Relaxed surfaces of Ho3CuGeS7 (P63)

Miller indices refer to the conventional cell with roughly a = 9.8 Å, c = 5.8 Å. A slab's termination, or an adsorbate's site, needn't be the most stable one. Unless it was free, the lattice is the bulk crystal's, which may come from another functional.

A (10-10) slab (4 Cu, 4 Ge, 12 Ho and 28 S atoms), relaxed in r2SCAN:
48
Lattice="5.8663 0 0 0 9.7563 0 0 0 31.8641" pbc="T T F"
S 4.541 1.707 7.7
S 4.557 7.777 8.096
Ge 5.377 0 8.78
S 1.706 9.711 8.901
Ho 5.673 5.397 8.99
S 3.05 5.038 9.305
Ho 3.013 2.224 9.86
S 0.335 3.118 10.368
Ho 2.937 7.762 10.453
S 4.505 0.174 10.888
S 0.281 6.896 10.959
Cu 3.282 4.856 11.545
Cu 0.478 4.834 11.755
S 3.26 2.851 12.547
S 1.516 9.462 12.55
Ho 0.002 2.013 12.846
S 3.229 6.597 12.948
Ho 5.824 7.285 13.64
S 0.296 4.593 13.937
Ge 2.457 9.747 14.534
S 4.651 9.753 14.545
Ho 2.942 4.462 14.703
S 1.51 1.852 15.281
S 1.51 8.152 15.772
S 4.443 6.482 16.093
S 4.443 3.026 16.583
Ho 0.009 0.416 17.161
S 1.718 4.881 17.319
Ge 5.39 4.888 17.33
S 3.23 0.285 17.927
Ho 2.89 7.349 18.224
S 0.296 8.037 18.917
Ho 2.935 2.866 19.018
S 0.327 2.027 19.317
S 4.449 5.173 19.314
Cu 3.411 0.044 20.109
Cu 0.348 0.022 20.319
S 3.214 7.739 20.906
S 1.571 4.704 20.976
Ho 0.004 6.872 21.411
S 3.268 1.76 21.496
Ho 0.079 2.654 22.004
S 0.116 9.596 22.559
Ho 2.74 9.238 22.874
S 4.639 4.924 22.963
Ge 2.444 4.878 23.084
S 1.624 6.858 23.768
S 1.607 3.171 24.164

A (10-10) slab (4 Cu, 4 Ge, 12 Ho and 28 S atoms), relaxed in r2SCAN:
48
Lattice="5.8663 0 0 0 9.7563 0 0 0 32.2383" pbc="T T F"
Cu 4.421 9.68 8.368
S 1.27 4.714 8.512
S 3.387 7.722 8.57
S 3.333 1.798 8.786
Ho 5.759 7.019 9.306
S 0.46 9.634 9.539
Ho 5.677 2.478 9.651
Ge 2.296 4.89 10.465
S 4.499 4.874 10.574
Ho 2.839 9.459 10.628
S 1.513 6.748 11.443
S 1.447 3.276 11.739
S 4.396 1.604 12.06
S 4.427 7.921 12.412
Ho 5.786 5.236 13.121
S 1.668 0.012 13.285
Ge 5.342 9.75 13.269
S 3.197 5.108 13.952
Ho 2.872 2.439 14.27
S 0.253 3.073 14.842
Ho 2.876 7.683 14.883
S 0.252 6.918 15.221
S 4.386 0.23 15.264
Cu 0.405 4.889 16.099
Cu 3.338 4.867 16.139
S 3.185 2.839 17.017
S 1.452 9.526 16.975
Ho 5.809 2.074 17.355
S 3.186 6.683 17.397
Ho 5.805 7.318 17.968
S 0.264 4.648 18.286
Ge 2.409 0.006 18.969
S 4.601 9.744 18.953
Ho 2.852 4.52 19.118
S 1.494 1.835 19.826
S 1.463 8.153 20.178
S 4.38 6.481 20.5
S 4.447 3.008 20.795
Ho 5.772 0.297 21.61
S 1.566 4.882 21.664
Ge 5.229 4.866 21.773
Ho 2.744 7.278 22.587
S 3.393 0.122 22.699
Ho 2.826 2.737 22.933
S 0.4 7.958 23.452
S 0.453 2.034 23.668
S 4.203 5.042 23.726
Cu 1.487 0.077 23.87

A (10-11) slab (6 Cu, 6 Ge, 18 Ho and 42 S atoms), relaxed in r2SCAN with the first 32 atoms held:
72
Lattice="9.7563 0 0 4.8781 10.286 0 0 0 30.9034" pbc="T T F"
Ho 10.153 2.523 12.303
S 11.533 7.942 12.489
S 7.73 7.587 12.735
S 4.878 9.982 12.793
Cu 9.756 6.944 13.356
S 4.878 3.682 13.596
Ho 2.824 5.723 13.652
Ho 7.329 5.158 14.044
S 8.156 2.255 14.338
Ho 12.183 9.886 14.333
S 4.629 0.053 14.395
S 10.006 5.058 14.491
S 1.858 1.889 14.592
S 5.135 6.879 14.699
Ho 6.932 9.321 14.725
Ge 9.756 1.789 15.808
Cu 9.756 8.617 15.765
Ho 4.481 2.235 16.074
S 11.783 7.81 16.151
S 14.377 9.898 16.174
S 3.02 4.601 16.28
S 7.979 7.456 16.397
S 6.479 4.235 16.534
Ge 4.878 5.775 16.611
Ho 10.153 5.868 17.122
S 6.655 1.001 17.307
S 2.851 0.646 17.554
S 9.756 3.041 17.612
Cu 4.878 0.003 18.174
S 4.878 7.028 18.415
Ho 12.58 9.069 18.471
Ho 7.329 8.504 18.863
S 11.812 5.094 7.823
S 7.667 4.561 7.953
Cu 9.817 4.203 8.364
Ho 2.609 3.081 9.266
S 13.021 9.36 9.341
S 10.033 2.071 9.548
Ho 7.517 2.461 9.474
S 9.569 7.314 9.618
S 6.847 8.975 9.672
Ho 12.14 6.862 9.802
S 5.122 3.645 9.877
Ho 7.12 6.254 9.953
Ge 4.925 8.942 10.763
Cu 9.768 5.448 10.873
S 4.717 6.72 11.179
S 2.999 1.314 11.415
S 11.753 4.562 11.388
S 6.438 0.93 11.545
S 8.038 4.199 11.547
Ho 9.268 9.236 11.459
Ge 4.863 2.461 11.778
S 10.044 8.208 19
Ho 7.399 2.831 19.207
S 8.147 5.55 19.194
S 4.738 3.423 19.456
S 11.63 5.036 19.532
S 5.131 10.14 19.567
Ho 1.873 2.116 19.696
Cu 4.849 1.474 20.458
Ho 4.387 5.769 20.624
S 6.9 0.682 20.695
Ge 9.725 5.182 20.782
S 3.193 0.19 21.101
S 9.422 3.019 21.159
S 12.748 7.904 21.163
S 6.346 7.431 21.347
Ho 10.244 8.982 21.487
Ge 4.891 9.142 21.687
S 9.749 6.509 22.469
S 14.594 10.266 23.399

A (10-12) slab (8 Cu, 8 Ge, 24 Ho and 56 S atoms), relaxed in r2SCAN with the first 38 atoms held:
96
Lattice="9.7563 0 0 0 17.8876 0 0 0 26.2702" pbc="T T F"
Ho 9.359 6.708 11.051
Ho 7.305 14.545 11.436
S 4.629 14.964 11.618
Ho 2.054 13.895 11.661
S 4.878 0.787 11.826
S 1.777 5.187 11.907
S 7.898 8.931 11.888
S 7.73 4.779 12.049
S 1.601 8.51 12.034
S 8.156 17.101 12.157
S 1.858 16.68 12.303
Ho 2.824 2.737 12.43
Cu 0 3.993 12.473
Ge 0 9.973 12.522
Cu 4.878 12.937 12.473
S 6.905 12.057 12.627
Ho 7.329 2.088 12.655
S 4.878 7.07 12.75
S 3.101 11.648 12.769
Ho 5.275 9.924 13.04
S 0.249 1.871 13.058
S 9.499 14.061 13.212
Ge 0 16.256 13.446
S 5.135 3.568 13.749
Ho 4.481 16.614 13.822
Ho 2.427 6.563 14.207
Ho 6.932 5.913 14.432
S 9.507 6.983 14.389
S 0 10.693 14.597
S 3.02 0.949 14.659
S 6.655 15.093 14.678
S 6.479 0.528 14.805
S 2.851 14.685 14.82
S 3.278 9.119 14.927
S 6.736 8.698 15.074
Cu 0 4.955 15.244
Ho 7.702 12.643 15.201
Cu 4.878 13.899 15.244
S 9.272 11.397 7.79
Ge 0.712 13.69 8.004
S 5.233 2.146 8.185
S 0.291 9.587 8.506
S 9.566 5.144 8.799
Ho 4.636 15.008 8.977
S 3.032 17.106 8.973
S 2.813 12.876 9.143
S 6.67 13.252 9.102
S 6.528 16.747 9.124
Ho 6.985 4.011 9.328
Ho 2.378 4.73 9.318
S 3.195 7.296 9.292
S 6.804 6.784 9.408
Ge 4.931 0.401 9.514
Cu 4.881 12.037 9.518
Cu 0.017 3.121 9.706
S 2 2.184 9.909
Ho 7.72 10.858 9.92
S 0.043 14.927 9.858
S 8.108 1.748 10.044
S 5.122 9.973 10.225
Ho 2.455 10.217 10.165
Ho 0.45 0.053 10.447
S 4.677 4.348 10.582
Ge 4.921 6.597 10.558
S 0.26 11.663 11.105
S 2.05 3.998 15.063
S 8.105 3.44 15.259
Ge 4.892 2.026 15.365
S 5.113 11.721 15.523
S 9.743 16.926 15.524
Ho 2.308 11.921 15.721
Ho 0.522 1.78 15.914
S 4.674 6.195 15.99
Ge 4.874 8.438 16.351
Ho 9.254 8.655 16.582
S 0.187 13.507 16.571
Ho 6.988 16.501 16.868
Ho 1.975 15.563 17.105
S 1.706 7.043 17.196
S 4.38 16.846 17.168
S 5.007 2.838 17.442
Ho 2.829 4.75 17.401
S 7.709 6.282 17.503
S 7.876 10.875 17.46
Cu 0.06 5.707 17.744
S 1.366 10.346 17.656
Ho 7.746 3.684 17.766
Cu 4.782 14.787 17.874
S 8.507 0.759 17.958
S 6.885 14.125 18.045
Ho 5.439 11.843 18.078
S 0.784 0.239 18.242
S 3.157 13.322 18.186
S 0.597 3.582 18.251
S 4.843 9.182 18.36
Ge 9.719 12.034 18.477

A (20-21) slab (6 Cu, 6 Ge, 18 Ho and 42 S atoms), relaxed in r2SCAN with the first 27 atoms held:
72
Lattice="9.7563 0 0 4.8781 14.4583 0 0 0 25.6925" pbc="T T F"
S 6.655 0.834 11.098
S 11.783 11.629 11.166
S 8.156 5.787 11.309
S 2.851 0.581 11.449
S 7.979 11.376 11.517
S 11.614 5.527 11.671
S 4.629 3.73 12.097
Cu 4.878 0.182 12.248
Ho 7.305 3.282 12.189
Ge 4.878 9.863 12.279
S 3.02 8.646 12.358
Ho 2.054 2.88 12.747
S 6.479 8.386 12.719
Ho 10.153 10.121 12.729
Ge 9.756 5.837 12.85
Ho 12.58 13.588 12.935
Ho 4.481 6.347 12.952
S 0.257 0.568 13.536
Ho 7.329 13.186 13.493
S 4.878 11.645 13.562
S 9.499 3.907 13.92
S 10.006 13.241 13.947
Cu 4.878 2.562 13.962
S 9.756 7.619 14.133
S 6.655 5.594 14.526
S 6.905 1.931 14.594
S 8.156 10.547 14.737
S 8.155 0.9 7.691
S 11.86 10.831 7.715
S 7.724 10.402 7.924
S 8.348 6.55 7.996
S 1.954 0.665 8.115
Cu 9.857 10.19 8.531
S 2.773 4.038 8.6
S 9.565 13.566 8.656
Ho 12.151 13.182 8.929
S 6.213 3.542 8.992
Ge 9.775 0.982 9.13
Ge 4.638 4.953 9.112
Ho 7.095 12.565 9.281
Ho 9.996 5.334 9.421
Ho 4.251 1.582 9.5
Ho 7.47 8.403 9.59
Ho 12.48 9.336 9.67
S 4.764 6.991 9.811
S 5.212 10.273 10.115
S 10.039 8.607 10.373
S 4.718 13.573 10.391
S 9.714 2.782 10.546
Cu 9.747 12.284 10.498
S 3.077 1.565 14.868
S 3.064 5.447 14.968
S 11.578 10.325 15.186
Ho 7.414 7.959 15.647
Ge 9.755 0.26 15.759
Cu 5.062 4.771 15.912
S 12.713 13.583 16.018
Ho 5.295 0.485 16.096
Ho 4.273 11.26 16.055
Ho 11.522 7.544 16.22
S 6.322 13.1 16.233
Ho 8.026 4.107 16.351
S 4.416 8.64 16.45
Ge 9.685 10.833 16.377
Ho 2.444 3.497 16.664
S 9.843 2.038 17.062
S 10.452 5.371 17.328
S 4.999 3.031 17.366
Cu 5.363 6.995 17.419
S 9.409 8.887 17.428
S 9.725 12.64 17.557
S 7.281 6.203 17.792
